Relaxed structures from a DFT study of the reaction N-H* + Hf(NEtMe)4 → N-Hf(NEtMe)3* + HNEtMe (first ligand exchange) on β-Si3N4(0001) with 6.0 NH2 and 6.0 NH per nm²

They can include metastable forms and reference structures, such as a clean host or a free molecule. Learned potentials proposed many of the starting structures, and made any amorphous part.

A slab (C12H77HfN73Si45), relaxed in r2SCAN+rVV10 with the first 60 atoms held:
208
Lattice="13.1581 0 0 -6.5791 11.3953 0 0 0 30" pbc="T T F"
H 10.907 0.976 6
H 6.859 1.361 6
H 1.971 1.461 6
H 4.328 4.775 6
H 0.28 5.159 6
H 8.55 5.26 6
H -2.251 8.573 6
H 6.859 8.958 6
H 1.971 9.058 6
H 4.546 1.866 6.36
H -0.657 2.727 6.36
H 9.269 3.005 6.359
H -2.033 5.664 6.36
H 5.922 6.525 6.36
H 2.689 6.803 6.359
H 4.546 9.463 6.36
H -0.657 10.323 6.36
H -3.89 10.602 6.359
N 8.772 0 7.197
Si 10.487 0.212 7.197
Si 7.731 1.379 7.197
Si 1.52 2.207 7.197
N -0.203 2.392 7.197
N 4.609 2.426 7.197
N 8.752 2.779 7.197
N 2.193 3.798 7.197
Si 3.908 4.011 7.197
Si 1.152 5.177 7.197
Si 8.099 6.006 7.197
N -1.97 6.225 7.197
N 6.376 6.191 7.197
N 2.173 6.577 7.197
N -4.386 7.597 7.197
Si -2.672 7.809 7.197
Si 7.731 8.975 7.197
Si 1.52 9.804 7.197
N -0.203 9.989 7.197
N 4.609 10.023 7.197
N -4.406 10.375 7.197
N 4.386 0 8.649
N 10.985 1.02 8.649
N 1.97 1.372 8.649
N 6.783 1.406 8.649
Si 5.059 1.591 8.649
Si -1.152 2.42 8.649
Si 9.251 3.586 8.649
N -2.193 3.799 8.649
N 4.406 4.818 8.649
N 0.203 5.205 8.649
N 8.549 5.171 8.649
Si -1.52 5.389 8.649
Si 5.427 6.218 8.649
Si 2.672 7.384 8.649
N 4.386 7.597 8.649
N -2.173 8.617 8.649
N 1.97 8.969 8.649
N 6.782 9.003 8.649
Si 5.059 9.188 8.649
Si -1.152 10.017 8.649
Si -3.908 11.183 8.649
N 8.772 0 10.131
Si 10.494 0.2 10.103
Si 7.739 1.391 10.103
Si 1.506 2.208 10.102
N -0.219 2.391 10.095
N 4.619 2.414 10.095
N 8.76 2.793 10.095
N 2.193 3.798 10.132
Si 3.914 3.998 10.102
Si 1.159 5.189 10.102
Si 8.085 6.006 10.102
N -1.962 6.211 10.095
N 6.36 6.191 10.095
N 2.18 6.591 10.094
N -4.386 7.597 10.132
Si -2.664 7.797 10.102
Si 7.739 8.987 10.101
Si 1.506 9.805 10.101
N -0.219 9.989 10.094
N 4.617 10.009 10.094
N -4.397 10.389 10.095
N 4.389 0.002 11.649
N 10.992 0.998 11.559
N 1.955 1.377 11.556
N 6.799 1.422 11.558
Si 5.08 1.589 11.557
Si -1.164 2.404 11.557
Si 9.246 3.6 11.557
N 10.965 3.796 11.65
N 4.411 4.802 11.557
N 0.215 5.217 11.557
N 8.53 5.174 11.557
Si -1.505 5.383 11.556
Si 5.414 6.209 11.555
Si 2.664 7.402 11.556
N 4.384 7.597 11.648
N -2.166 8.599 11.556
N 1.948 8.974 11.555
N 6.795 9.017 11.555
Si 5.074 9.184 11.554
Si -1.162 10.006 11.555
Si -3.908 11.2 11.555
N -0.151 2.424 12.934
N 4.56 2.456 12.936
N 8.755 2.725 12.941
N -2.018 6.247 12.939
N 6.419 6.224 12.937
N 2.175 6.518 12.935
N -0.158 10.019 12.938
N 4.561 10.044 12.938
N -4.398 10.321 12.936
Si 10.48 0.225 13.029
Si 7.724 1.363 13.027
Si 1.541 2.209 13.018
Si 3.898 4.028 13.019
Si 1.143 5.159 13.019
Si 8.113 6.01 13.017
Si -2.681 7.821 13.017
Si 7.728 8.961 13.014
Si 1.537 9.808 13.021
N 8.774 0 13.192
N 2.194 3.799 13.189
N -4.385 7.597 13.182
H 4.152 1.822 13.622
H 9.517 2.676 13.616
H -0.497 3.092 13.621
H -2.437 5.614 13.62
H 2.932 6.475 13.616
H 6.08 6.9 13.621
H 4.133 9.407 13.61
H -3.641 10.275 13.617
H -0.493 10.707 13.612
N 10.946 1.115 14.422
N 6.716 1.297 14.419
N 2.096 1.374 14.429
N 4.34 4.93 14.431
N 0.144 5.094 14.431
N 8.665 5.173 14.426
N -2.236 8.723 14.424
N 6.727 8.905 14.424
N 2.09 8.961 14.408
H 11.925 1.33 14.543
H 8.344 4.222 14.544
H 1.798 8.005 14.544
H -1.254 8.934 14.535
H 6.056 9.656 14.516
H 1.78 0.423 14.556
H 6.047 2.037 14.565
H 5.323 5.128 14.559
H -0.522 5.842 14.562
H 10.475 0.928 15.301
H 7.132 0.97 15.284
H 2.011 1.909 15.283
H 3.919 4.589 15.285
H 0.646 4.89 15.285
H 8.585 5.699 15.285
H -2.641 8.383 15.286
H 7.242 8.765 15.283
H 2.197 9.472 15.275
H 9.813 3.156 16.001
H 3.991 8.178 16.095
H -1.177 10.955 16.109
H 0.128 9.775 16.201
H 4.731 9.747 16.293
H 8.24 2.505 16.474
C 9.24 2.74 16.841
C 4.253 8.934 16.847
C -0.47 10.47 16.795
H 11.774 2.36 16.908
H 1.757 7.817 17.066
H 5.627 1.662 17.271
H 6.115 7.94 17.316
N 6.969 0.054 17.437
N 9.896 1.56 17.381
H 5.629 11.376 17.388
N 3.044 9.459 17.465
H -1.057 9.878 17.512
H 9.151 3.538 17.598
C 11.261 1.89 17.762
C 5.244 8.338 17.843
C 2.13 8.417 17.909
C 6.224 1.149 18.045
Hf 2.335 11.273 18.037
C 12.053 0.675 18.216
H 6.939 1.9 18.41
H 4.799 7.513 18.403
H 1.246 8.856 18.396
H -0.125 0.97 18.594
H 11.253 2.65 18.563
H 2.583 7.733 18.638
H 5.579 9.09 18.559
H 4.521 0.072 18.868
H 11.541 0.146 19.028
C 5.319 0.736 19.202
H 4.854 1.613 19.658
H 5.904 0.216 19.964
H 8.606 2.034 19.956
N 2.371 11.379 20.082
H 2.493 9.328 20.499
C 8.796 1.278 20.729
H 10.904 1.732 20.928
C 2.497 10.286 21.022
H 7.904 1.271 21.38
C 10.005 1.727 21.547
H 3.428 10.327 21.604
H 1.663 10.276 21.742
H 9.848 2.735 21.936
H 10.182 1.069 22.399

A slab (C12H77HfN73Si45), relaxed in r2SCAN+rVV10 with the first 60 atoms held:
208
Lattice="13.1581 0 0 -6.5791 11.3953 0 0 0 30" pbc="T T F"
H 10.907 0.976 6
H 6.859 1.361 6
H 1.971 1.461 6
H 4.328 4.775 6
H 0.28 5.159 6
H 8.55 5.26 6
H -2.251 8.573 6
H 6.859 8.958 6
H 1.971 9.058 6
H 4.546 1.866 6.36
H -0.657 2.727 6.36
H 9.269 3.005 6.359
H -2.033 5.664 6.36
H 5.922 6.525 6.36
H 2.689 6.803 6.359
H 4.546 9.463 6.36
H -0.657 10.323 6.36
H -3.89 10.602 6.359
N 8.772 0 7.197
Si 10.487 0.212 7.197
Si 7.731 1.379 7.197
Si 1.52 2.207 7.197
N -0.203 2.392 7.197
N 4.609 2.426 7.197
N 8.752 2.779 7.197
N 2.193 3.798 7.197
Si 3.908 4.011 7.197
Si 1.152 5.177 7.197
Si 8.099 6.006 7.197
N -1.97 6.225 7.197
N 6.376 6.191 7.197
N 2.173 6.577 7.197
N -4.386 7.597 7.197
Si -2.672 7.809 7.197
Si 7.731 8.975 7.197
Si 1.52 9.804 7.197
N -0.203 9.989 7.197
N 4.609 10.023 7.197
N -4.406 10.375 7.197
N 4.386 0 8.649
N 10.985 1.02 8.649
N 1.97 1.372 8.649
N 6.783 1.406 8.649
Si 5.059 1.591 8.649
Si -1.152 2.42 8.649
Si 9.251 3.586 8.649
N -2.193 3.799 8.649
N 4.406 4.818 8.649
N 0.203 5.205 8.649
N 8.549 5.171 8.649
Si -1.52 5.389 8.649
Si 5.427 6.218 8.649
Si 2.672 7.384 8.649
N 4.386 7.597 8.649
N -2.173 8.617 8.649
N 1.97 8.969 8.649
N 6.782 9.003 8.649
Si 5.059 9.188 8.649
Si -1.152 10.017 8.649
Si -3.908 11.183 8.649
N 8.772 0 10.132
Si 10.494 0.201 10.103
Si 7.739 1.391 10.101
Si 1.506 2.207 10.103
N -0.219 2.391 10.095
N 4.617 2.413 10.093
N 8.76 2.792 10.094
N 2.193 3.798 10.132
Si 3.914 3.999 10.101
Si 1.159 5.189 10.102
Si 8.085 6.007 10.102
N -1.961 6.212 10.095
N 6.36 6.191 10.094
N 2.181 6.591 10.094
N -4.386 7.598 10.132
Si -2.664 7.797 10.102
Si 7.737 8.987 10.102
Si 1.505 9.804 10.102
N -0.219 9.989 10.094
N 4.617 10.01 10.095
N -4.399 10.389 10.094
N 10.99 1.002 11.559
N 1.951 1.375 11.558
N 6.795 1.422 11.555
Si 5.074 1.584 11.552
Si -1.162 2.408 11.557
Si 9.25 3.603 11.554
N -2.19 3.799 11.646
N 4.414 4.799 11.555
N 0.217 5.22 11.558
N 8.532 5.175 11.556
Si -1.503 5.386 11.557
Si 5.416 6.207 11.555
Si 2.667 7.4 11.556
N 4.386 7.597 11.649
N -2.166 8.598 11.556
N 1.948 8.972 11.556
N 6.794 9.018 11.558
Si 5.074 9.185 11.558
Si -1.164 10.006 11.554
Si -3.914 11.198 11.556
N -2.194 11.394 11.645
N -0.156 2.421 12.939
N 4.553 2.444 12.932
N 8.764 2.724 12.934
N -2.021 6.249 12.939
N 6.423 6.222 12.936
N 2.184 6.513 12.935
N -0.158 10.029 12.936
N 4.557 10.048 12.94
N -4.404 10.32 12.939
Si 10.475 0.228 13.024
Si 7.726 1.369 13.016
Si 1.538 2.207 13.022
Si 3.9 4.02 13.017
Si 1.146 5.157 13.021
Si 8.117 6.007 13.019
Si -2.683 7.824 13.019
Si 7.723 8.959 13.021
Si 1.536 9.808 13.02
N 8.77 0.002 13.193
N 2.196 3.796 13.189
N -4.386 7.597 13.187
H 4.136 1.812 13.614
H 9.52 2.678 13.616
H -0.496 3.097 13.622
H -2.443 5.616 13.618
H 2.946 6.465 13.61
H 6.084 6.897 13.62
H 4.129 9.415 13.616
H -3.647 10.276 13.621
H -0.499 10.712 13.611
N 10.917 1.13 14.431
N 6.719 1.338 14.422
N 2.097 1.375 14.431
N 4.366 4.912 14.421
N 0.137 5.092 14.423
N 8.676 5.173 14.426
N -2.235 8.732 14.421
N 6.718 8.892 14.427
N 2.097 8.95 14.405
H 6.047 2.09 14.501
H 5.349 5.117 14.53
H -0.545 5.83 14.531
H 1.791 7.993 14.512
H -1.252 8.942 14.527
H 6.041 9.632 14.546
H 1.783 0.424 14.563
H 11.898 1.334 14.566
H 8.369 4.22 14.559
H 10.488 0.803 15.286
H 7.238 1.226 15.283
H 2.027 1.91 15.286
H 3.963 4.572 15.284
H 0.626 4.912 15.288
H 8.616 5.707 15.282
H -2.636 8.392 15.284
H 7.209 8.693 15.288
H 2.037 9.444 15.285
H 4.063 8.014 15.925
H 0.132 10.506 15.861
H 2.574 6.163 16.082
H -1.303 6.714 16.582
H -0.232 8.983 16.665
H 3.378 10.275 16.723
C -0.172 10.073 16.823
H 5.124 10.054 16.873
H 8.298 0.651 17.046
C 3.999 8.217 17.004
H -1.195 10.417 17.027
C 2.608 6.285 17.174
H -2.946 6.505 17.207
C 4.155 9.709 17.242
H 5.902 1.326 17.335
H 3.452 5.677 17.54
C -1.886 6.446 17.467
N 2.757 7.681 17.541
H 4.852 7.684 17.462
H 1.688 5.868 17.59
H -1.666 5.404 17.709
N 0.77 10.372 17.89
C 7.75 0.362 17.966
C 6.601 1.344 18.173
H 6.984 2.363 18.266
H -1.805 8.408 18.342
H 4.096 9.96 18.306
C -1.552 7.382 18.628
Hf 1.391 8.629 18.731
H 8.47 0.462 18.785
N -0.16 7.334 19.035
H 6.045 1.1 19.081
H 0.021 5.223 19.31
H -2.196 7.138 19.488
C 0.154 6.172 19.848
H 4.218 8.088 19.856
H 1.199 6.206 20.178
N 2.415 8.972 20.477
C 3.78 8.56 20.737
H 0.299 10.725 20.667
H -0.471 6.129 20.752
H 4.416 9.414 21.018
H -0.252 9.125 21.189
C 0.378 9.978 21.462
H 3.833 7.837 21.565
C 1.821 9.549 21.669
H 2.415 10.419 21.997
H -0.03 10.416 22.374
H 1.868 8.826 22.501

A slab (C12H77HfN73Si45), relaxed in r2SCAN+rVV10 with the first 60 atoms held:
208
Lattice="13.1581 0 0 -6.5791 11.3953 0 0 0 30" pbc="T T F"
H 10.907 0.976 6
H 6.859 1.361 6
H 1.971 1.461 6
H 4.328 4.775 6
H 0.28 5.159 6
H 8.55 5.26 6
H -2.251 8.573 6
H 6.859 8.958 6
H 1.971 9.058 6
H 4.546 1.866 6.36
H -0.657 2.727 6.36
H 9.269 3.005 6.359
H -2.033 5.664 6.36
H 5.922 6.525 6.36
H 2.689 6.803 6.359
H 4.546 9.463 6.36
H -0.657 10.323 6.36
H -3.89 10.602 6.359
N 8.772 0 7.197
Si 10.487 0.212 7.197
Si 7.731 1.379 7.197
Si 1.52 2.207 7.197
N -0.203 2.392 7.197
N 4.609 2.426 7.197
N 8.752 2.779 7.197
N 2.193 3.798 7.197
Si 3.908 4.011 7.197
Si 1.152 5.177 7.197
Si 8.099 6.006 7.197
N -1.97 6.225 7.197
N 6.376 6.191 7.197
N 2.173 6.577 7.197
N -4.386 7.597 7.197
Si -2.672 7.809 7.197
Si 7.731 8.975 7.197
Si 1.52 9.804 7.197
N -0.203 9.989 7.197
N 4.609 10.023 7.197
N -4.406 10.375 7.197
N 4.386 0 8.649
N 10.985 1.02 8.649
N 1.97 1.372 8.649
N 6.783 1.406 8.649
Si 5.059 1.591 8.649
Si -1.152 2.42 8.649
Si 9.251 3.586 8.649
N -2.193 3.799 8.649
N 4.406 4.818 8.649
N 0.203 5.205 8.649
N 8.549 5.171 8.649
Si -1.52 5.389 8.649
Si 5.427 6.218 8.649
Si 2.672 7.384 8.649
N 4.386 7.597 8.649
N -2.173 8.617 8.649
N 1.97 8.969 8.649
N 6.782 9.003 8.649
Si 5.059 9.188 8.649
Si -1.152 10.017 8.649
Si -3.908 11.183 8.649
N 8.772 -0.001 10.133
Si 10.493 0.2 10.104
Si 7.739 1.39 10.101
Si 1.505 2.208 10.102
N -0.219 2.39 10.095
N 4.616 2.413 10.092
N 8.762 2.792 10.093
N 2.193 3.799 10.132
Si 3.914 3.998 10.1
Si 1.16 5.19 10.102
Si 8.085 6.007 10.101
N -1.961 6.212 10.095
N 6.361 6.191 10.094
N 2.181 6.592 10.096
N -4.386 7.597 10.131
Si -2.665 7.797 10.101
Si 7.737 8.987 10.102
Si 1.506 9.803 10.106
N -0.219 9.988 10.094
N 4.616 10.009 10.096
N -4.4 10.389 10.094
Si 5.073 1.583 11.55
N 10.99 1 11.56
N 1.95 1.376 11.557
N 6.794 1.424 11.553
Si -1.162 2.406 11.558
Si 9.252 3.603 11.553
N -2.189 3.799 11.646
N 4.414 4.799 11.555
N 0.219 5.221 11.557
N 8.534 5.175 11.554
Si -1.501 5.386 11.556
Si 5.416 6.207 11.555
Si 2.666 7.401 11.56
N -2.167 8.598 11.555
N 1.946 8.972 11.566
N 6.793 9.018 11.556
Si 5.072 9.184 11.559
Si -1.166 10.006 11.553
Si -3.915 11.199 11.555
N -2.196 11.394 11.641
N 4.385 7.596 11.651
N -0.156 2.42 12.939
N 4.549 2.441 12.928
N 8.764 2.725 12.932
N -2.018 6.25 12.938
N 6.426 6.223 12.934
N 2.184 6.515 12.942
N -0.165 10.033 12.937
N 4.553 10.046 12.942
N -4.406 10.322 12.938
Si 10.471 0.226 13.025
Si 7.724 1.372 13.014
Si 1.538 2.208 13.022
Si 3.901 4.018 13.014
Si 1.147 5.157 13.02
Si 8.119 6.007 13.017
Si -2.681 7.823 13.017
Si 7.725 8.959 13.016
Si 1.528 9.809 13.031
N 8.765 0.004 13.191
N 2.196 3.797 13.189
N -4.384 7.597 13.183
H 4.133 1.809 13.611
H 9.519 2.678 13.616
H -0.497 3.096 13.622
H -2.441 5.617 13.616
H 2.948 6.46 13.616
H 6.087 6.901 13.616
H 4.137 9.416 13.628
H -3.648 10.278 13.619
H -0.509 10.715 13.612
N 10.917 1.126 14.433
N 6.714 1.346 14.415
N 2.098 1.377 14.431
N 4.378 4.907 14.416
N 0.135 5.087 14.42
N 8.679 5.175 14.425
N -2.242 8.727 14.423
N 6.721 8.885 14.422
N 2.06 8.965 14.441
H 6.043 2.098 14.496
H 5.363 5.117 14.506
H -0.545 5.826 14.536
H 1.791 7.992 14.505
H 1.782 0.428 14.571
H 11.899 1.328 14.562
H 8.372 4.222 14.559
H -1.263 8.936 14.562
H 6.052 9.631 14.554
H 10.491 0.797 15.288
H 7.222 1.216 15.279
H 2.04 1.918 15.283
H 3.997 4.559 15.284
H 0.623 4.894 15.283
H 8.617 5.71 15.281
H -2.68 8.415 15.278
H 7.216 8.674 15.277
H 1.879 9.437 15.32
H 4.147 7.464 15.873
H -0.313 10.664 15.927
H 2.491 5.648 16.274
H 8.602 0.178 16.426
H 3.762 9.782 16.544
H 0.002 7.18 16.6
H 5.454 9.403 16.845
C 4.136 7.695 16.949
H -0.917 9.391 16.995
C -0.375 10.338 16.974
C 4.433 9.168 17.147
H -1.664 7.166 17.168
H -0.661 5.712 17.323
C 2.633 5.882 17.34
C -0.652 6.81 17.405
H 4.946 7.092 17.398
H 6.808 1.55 17.546
N 2.872 7.3 17.547
H -1.002 11.07 17.502
C 1.757 11.379 17.484
N 0.939 10.183 17.582
H 3.486 5.282 17.696
H 1.747 5.547 17.885
H 8.429 2.08 17.989
H 2.704 11.194 18
C 7.719 1.254 18.069
H 4.33 9.456 18.2
Hf 1.471 8.43 18.523
N -0.172 7.252 18.701
H 7.472 1.116 19.123
H -2.936 6.84 19.073
H -0.883 5.575 19.739
C -0.895 6.675 19.817
C -2.342 7.148 19.934
H -2.384 8.237 20.001
H 4.017 7.708 20.051
H 0.11 10.508 20.062
N 2.282 8.855 20.352
H -0.355 6.925 20.735
H -2.812 6.727 20.825
C 3.588 8.39 20.786
H 4.292 9.225 20.928
C 0.254 10.096 21.064
H -0.363 9.199 21.155
C 1.717 9.776 21.325
H 2.302 10.712 21.351
H 3.523 7.858 21.746
H -0.113 10.831 21.782
H 1.811 9.339 22.332

A slab (C9H68HfN72Si45), relaxed in r2SCAN+rVV10 with the first 60 atoms held:
195
Lattice="13.1581 0 0 -6.5791 11.3953 0 0 0 30" pbc="T T F"
H 10.907 0.976 6
H 6.859 1.361 6
H 1.971 1.461 6
H 4.328 4.775 6
H 0.28 5.159 6
H 8.55 5.26 6
H -2.251 8.573 6
H 6.859 8.958 6
H 1.971 9.058 6
H 4.546 1.866 6.36
H -0.657 2.727 6.36
H 9.269 3.005 6.359
H -2.033 5.664 6.36
H 5.922 6.525 6.36
H 2.689 6.803 6.359
H 4.546 9.463 6.36
H -0.657 10.323 6.36
H -3.89 10.602 6.359
N 8.772 0 7.197
Si 10.487 0.212 7.197
Si 7.731 1.379 7.197
Si 1.52 2.207 7.197
N -0.203 2.392 7.197
N 4.609 2.426 7.197
N 8.752 2.779 7.197
N 2.193 3.798 7.197
Si 3.908 4.011 7.197
Si 1.152 5.177 7.197
Si 8.099 6.006 7.197
N -1.97 6.225 7.197
N 6.376 6.191 7.197
N 2.173 6.577 7.197
N -4.386 7.597 7.197
Si -2.672 7.809 7.197
Si 7.731 8.975 7.197
Si 1.52 9.804 7.197
N -0.203 9.989 7.197
N 4.609 10.023 7.197
N -4.406 10.375 7.197
N 4.386 0 8.649
N 10.985 1.02 8.649
N 1.97 1.372 8.649
N 6.783 1.406 8.649
Si 5.059 1.591 8.649
Si -1.152 2.42 8.649
Si 9.251 3.586 8.649
N -2.193 3.799 8.649
N 4.406 4.818 8.649
N 0.203 5.205 8.649
N 8.549 5.171 8.649
Si -1.52 5.389 8.649
Si 5.427 6.218 8.649
Si 2.672 7.384 8.649
N 4.386 7.597 8.649
N -2.173 8.617 8.649
N 1.97 8.969 8.649
N 6.782 9.003 8.649
Si 5.059 9.188 8.649
Si -1.152 10.017 8.649
Si -3.908 11.183 8.649
Si 10.488 0.2 10.093
Si 7.735 1.387 10.098
Si 1.505 2.206 10.104
N -0.221 2.39 10.099
N 4.609 2.41 10.091
N 8.762 2.789 10.098
N 2.189 3.798 10.128
Si 3.909 3.997 10.1
Si 1.16 5.19 10.104
Si 8.086 6.01 10.1
N -1.96 6.213 10.094
N 6.359 6.186 10.096
N 2.18 6.593 10.099
N -4.384 7.598 10.122
Si -2.664 7.799 10.102
Si 7.742 8.987 10.099
Si 1.504 9.801 10.107
N -0.221 9.986 10.099
N 4.619 10.012 10.09
N -4.399 10.391 10.095
N 2.192 11.394 10.123
N 10.976 1.013 11.548
N 6.785 1.416 11.541
Si 9.253 3.612 11.548
N 6.799 9.005 11.55
Si 5.084 9.173 11.54
N 1.942 1.375 11.562
Si 5.066 1.583 11.551
Si -1.165 2.41 11.561
N -2.188 3.805 11.648
N 4.401 4.797 11.556
N 0.218 5.218 11.559
N 8.544 5.187 11.554
Si -1.5 5.391 11.555
Si 5.41 6.198 11.555
Si 2.661 7.406 11.565
N -2.171 8.597 11.558
N 1.956 8.98 11.563
Si -1.159 9.999 11.567
Si -3.916 11.198 11.56
N 4.385 7.592 11.651
N -2.195 11.389 11.654
N 4.548 2.448 12.93
N 8.735 2.743 12.922
N 6.417 6.199 12.938
N -2.013 6.255 12.938
N 4.586 10.053 12.912
N -4.417 10.323 12.94
Si 10.448 0.197 12.972
Si 7.698 1.388 13.009
Si 1.52 2.201 13.03
N -0.185 2.388 12.963
Si 3.881 4.018 13.017
Si 1.138 5.17 13.028
Si 8.112 6.013 13.014
N 2.163 6.539 12.954
Si -2.682 7.827 13.024
Si 7.717 8.959 13.022
Si 1.543 9.803 13.049
N -0.158 9.988 12.956
N 8.747 0.028 13.133
N 2.174 3.795 13.18
N -4.386 7.596 13.177
H 4.142 1.813 13.617
H 2.918 6.486 13.638
H 6.083 6.883 13.617
H 4.188 9.421 13.604
H -3.667 10.287 13.63
H -0.517 3.063 13.651
H -2.35 5.615 13.651
H -0.502 10.649 13.652
H 9.136 3.116 13.772
N 6.735 1.335 14.425
N 2.091 1.378 14.437
N 4.314 4.918 14.422
N 0.136 5.095 14.441
N -2.252 8.718 14.436
N 6.735 8.852 14.43
H 6.032 2.049 14.544
N 8.616 5.173 14.457
N 2.179 9.2 14.512
H 1.784 0.428 14.589
N 10.864 0.748 14.588
H 5.284 5.148 14.574
H -0.464 5.892 14.605
H -1.276 8.913 14.605
H 11.869 0.793 14.74
H 2.065 8.208 14.684
H 6.041 9.54 14.684
H 10.498 1.673 14.79
H 8.017 4.417 14.762
H 8.769 5.801 15.236
H 7.206 8.495 15.249
H 7.297 1.201 15.264
H 2.061 1.918 15.29
H 3.852 4.651 15.279
H 0.657 4.874 15.28
H -2.728 8.453 15.286
H 4.601 7.517 15.585
H 0.678 8.059 16.118
Hf 2.839 10.487 16.054
H 10.297 2.152 16.558
H 8.754 2.988 16.676
C 4.453 7.49 16.666
N 4.677 9.968 16.83
N 8.655 0.889 16.88
H 3.38 7.482 16.868
H 6.571 10.926 16.926
H 4.882 6.559 17.043
H -1.049 9.565 17.043
H 11.755 0.612 17.082
C 9.346 2.15 17.095
C 0.726 8.32 17.178
H 6.214 8.6 17.184
H 6.746 0.082 17.253
H 6.811 1.851 17.31
C 5.123 8.679 17.33
C 5.549 11.012 17.335
N 1.744 9.334 17.367
H -1.371 7.885 17.5
C 7.362 0.926 17.555
C -0.679 8.722 17.631
H 1.014 7.402 17.723
H 4.977 8.626 18.423
H 5.639 10.971 18.432
H 7.451 0.891 18.648
C 9.66 2.47 18.558
H 10.266 3.376 18.625
H -0.704 9.007 18.684
C 2.07 9.493 18.775
H 2.885 10.21 18.903
H 10.217 1.647 19.013
H 8.756 2.632 19.145
H 2.391 8.537 19.22
H 1.224 9.86 19.372
